Relaxed structures: FrLiPo

Films of FrLiPo with (100) faces were cut to different thicknesses. Each has the bulk's composition, and bare surfaces. Indices refer to the conventional cell of the ordered crystal (P4/nmm). The in-plane lattice was held at the bulk's, and all atoms relaxed.

The (100) surface of FrLiPo (P4/nmm), 7.7 Å film, relaxed in HSE06:
9
Lattice="5.2078 0 0 0 8.6522 0 0 0 18.1467" pbc="T T F"
Fr 2.604 2.841 6.244
Po 2.604 7.386 6.509
Li 0 8.384 6.942
Li 2.604 0.054 9.073
Po 0 1.75 9.073
Fr 0 5.67 9.073
Li 0 8.384 11.205
Po 2.604 7.386 11.638
Fr 2.604 2.841 11.902

The (100) surface of FrLiPo (P4/nmm), 7.7 Å film, relaxed in PBEsol:
9
Lattice="5.1427 0 0 0 8.4912 0 0 0 18.1467" pbc="T T F"
Fr 2.571 2.849 6.315
Po 2.571 7.197 6.524
Li 0 8.225 6.922
Li 2.571 0.039 9.073
Po 0 1.711 9.073
Fr 0 5.57 9.073
Li 0 8.225 11.225
Po 2.571 7.197 11.622
Fr 2.571 2.849 11.832

The (100) surface of FrLiPo (P4/nmm), 7.7 Å film, relaxed in r2SCAN:
9
Lattice="5.2282 0 0 0 8.6707 0 0 0 18.1467" pbc="T T F"
Fr 2.614 2.909 6.249
Po 2.614 7.375 6.502
Li 0 8.39 6.911
Li 2.614 0.045 9.073
Po 0 1.736 9.073
Fr 0 5.661 9.073
Li 0 8.39 11.235
Po 2.614 7.375 11.645
Fr 2.614 2.909 11.898

The (100) surface of FrLiPo (P4/nmm), 10.3 Å film, relaxed in HSE06:
12
Lattice="5.2078 0 0 0 8.6522 0 0 0 20.7201" pbc="T T F"
Fr 2.604 2.745 6.227
Po 2.604 7.005 6.591
Li 0 8.102 6.874
Po 0 1.474 8.936
Li 2.604 8.56 9.033
Fr 0 5.577 9.205
Fr 2.604 3.075 11.515
Li 0 0.093 11.687
Po 2.604 7.179 11.784
Li 2.604 0.55 13.846
Po 0 1.647 14.129
Fr 0 5.907 14.494

The (100) surface of FrLiPo (P4/nmm), 10.3 Å film, relaxed in PBEsol:
12
Lattice="5.1427 0 0 0 8.4912 0 0 0 20.7201" pbc="T T F"
Fr 2.571 2.674 6.288
Po 2.571 6.813 6.64
Li 0 7.93 6.89
Po 0 1.447 8.951
Li 2.571 8.385 9.06
Fr 0 5.458 9.24
Fr 2.571 3.033 11.48
Li 0 0.106 11.661
Po 2.571 7.044 11.769
Li 2.571 0.561 13.83
Po 0 1.678 14.08
Fr 0 5.817 14.432

The (100) surface of FrLiPo (P4/nmm), 10.3 Å film, relaxed in r2SCAN:
12
Lattice="5.2282 0 0 0 8.6707 0 0 0 20.7201" pbc="T T F"
Fr 2.614 2.739 6.191
Po 2.614 6.983 6.588
Li 0 8.09 6.853
Po 0 1.464 8.92
Li 2.614 8.568 9.03
Fr 0 5.565 9.226
Fr 2.614 3.106 11.494
Li 0 0.103 11.69
Po 2.614 7.207 11.8
Li 2.614 0.581 13.867
Po 0 1.687 14.132
Fr 0 5.931 14.529

The (100) surface of FrLiPo (P4/nmm), 12.9 Å film, relaxed in HSE06:
15
Lattice="5.2078 0 0 0 8.6522 0 0 0 23.2935" pbc="T T F"
Fr 2.604 2.86 6.205
Po 2.604 7.227 6.521
Li 0 8.292 6.866
Li 2.604 0.05 8.997
Po 0 1.65 8.962
Fr 0 5.707 9.129
Li 0 0.106 11.647
Fr 2.604 2.962 11.647
Po 2.604 7.359 11.647
Fr 0 5.707 14.164
Li 2.604 0.05 14.297
Po 0 1.65 14.332
Li 0 8.292 16.427
Po 2.604 7.227 16.773
Fr 2.604 2.86 17.089

The (100) surface of FrLiPo (P4/nmm), 12.9 Å film, relaxed in PBEsol:
15
Lattice="5.1427 0 0 0 8.4912 0 0 0 23.2935" pbc="T T F"
Fr 2.571 2.842 6.303
Po 2.571 7.049 6.582
Li 0 8.137 6.903
Li 2.571 0.048 9.04
Po 0 1.627 9.009
Fr 0 5.589 9.164
Li 0 0.113 11.647
Fr 2.571 2.963 11.647
Po 2.571 7.186 11.647
Fr 0 5.589 14.129
Li 2.571 0.048 14.254
Po 0 1.627 14.285
Li 0 8.137 16.39
Po 2.571 7.049 16.711
Fr 2.571 2.842 16.99

The (100) surface of FrLiPo (P4/nmm), 12.9 Å film, relaxed in r2SCAN:
15
Lattice="5.2282 0 0 0 8.6707 0 0 0 23.2935" pbc="T T F"
Fr 2.614 2.909 6.191
Po 2.614 7.22 6.514
Li 0 8.296 6.842
Li 2.614 0.05 8.992
Po 0 1.651 8.955
Fr 0 5.692 9.135
Li 0 0.113 11.647
Fr 2.614 3.021 11.647
Po 2.614 7.364 11.647
Fr 0 5.692 14.158
Li 2.614 0.05 14.302
Po 0 1.651 14.338
Li 0 8.296 16.451
Po 2.614 7.22 16.78
Fr 2.614 2.909 17.102

The (100) surface of FrLiPo (P4/nmm), 15.4 Å film, relaxed in HSE06:
18
Lattice="5.2078 0 0 0 8.6522 0 0 0 25.8668" pbc="T T F"
Fr 2.604 2.682 6.184
Po 2.604 7.008 6.528
Li 0 8.084 6.849
Po 0 1.454 8.925
Li 2.604 8.515 8.988
Fr 0 5.519 9.144
Fr 2.604 2.85 11.587
Li 0 8.621 11.61
Po 2.604 7.173 11.671
Po 0 1.479 14.195
Li 2.604 0.032 14.257
Fr 0 5.802 14.28
Fr 2.604 3.133 16.723
Li 0 0.137 16.879
Po 2.604 7.198 16.942
Li 2.604 0.568 19.018
Po 0 1.645 19.339
Fr 0 5.97 19.682

The (100) surface of FrLiPo (P4/nmm), 15.4 Å film, relaxed in PBEsol:
18
Lattice="5.1427 0 0 0 8.4912 0 0 0 25.8668" pbc="T T F"
Fr 2.571 2.623 6.298
Po 2.571 6.798 6.615
Li 0 7.896 6.902
Po 0 1.41 8.981
Li 2.571 8.328 9.051
Fr 0 5.383 9.215
Fr 2.571 2.827 11.592
Li 0 8.454 11.624
Po 2.571 7.002 11.702
Li 2.571 0.037 14.242
Po 0 1.489 14.165
Fr 0 5.665 14.275
Fr 2.571 3.108 16.652
Li 0 0.163 16.816
Po 2.571 7.081 16.886
Li 2.571 0.595 18.965
Po 0 1.693 19.252
Fr 0 5.868 19.568

The (100) surface of FrLiPo (P4/nmm), 15.4 Å film, relaxed in r2SCAN:
18
Lattice="5.2282 0 0 0 8.6707 0 0 0 25.8668" pbc="T T F"
Fr 2.614 2.687 6.162
Po 2.614 6.961 6.525
Li 0 8.05 6.824
Po 0 1.423 8.908
Li 2.614 8.503 8.983
Fr 0 5.479 9.16
Fr 2.614 2.891 11.564
Li 0 8.631 11.607
Po 2.614 7.165 11.683
Po 0 1.506 14.184
Li 2.614 0.04 14.259
Fr 0 5.779 14.303
Fr 2.614 3.192 16.707
Li 0 0.168 16.884
Po 2.614 7.247 16.959
Li 2.614 0.621 19.043
Po 0 1.709 19.342
Fr 0 5.984 19.705
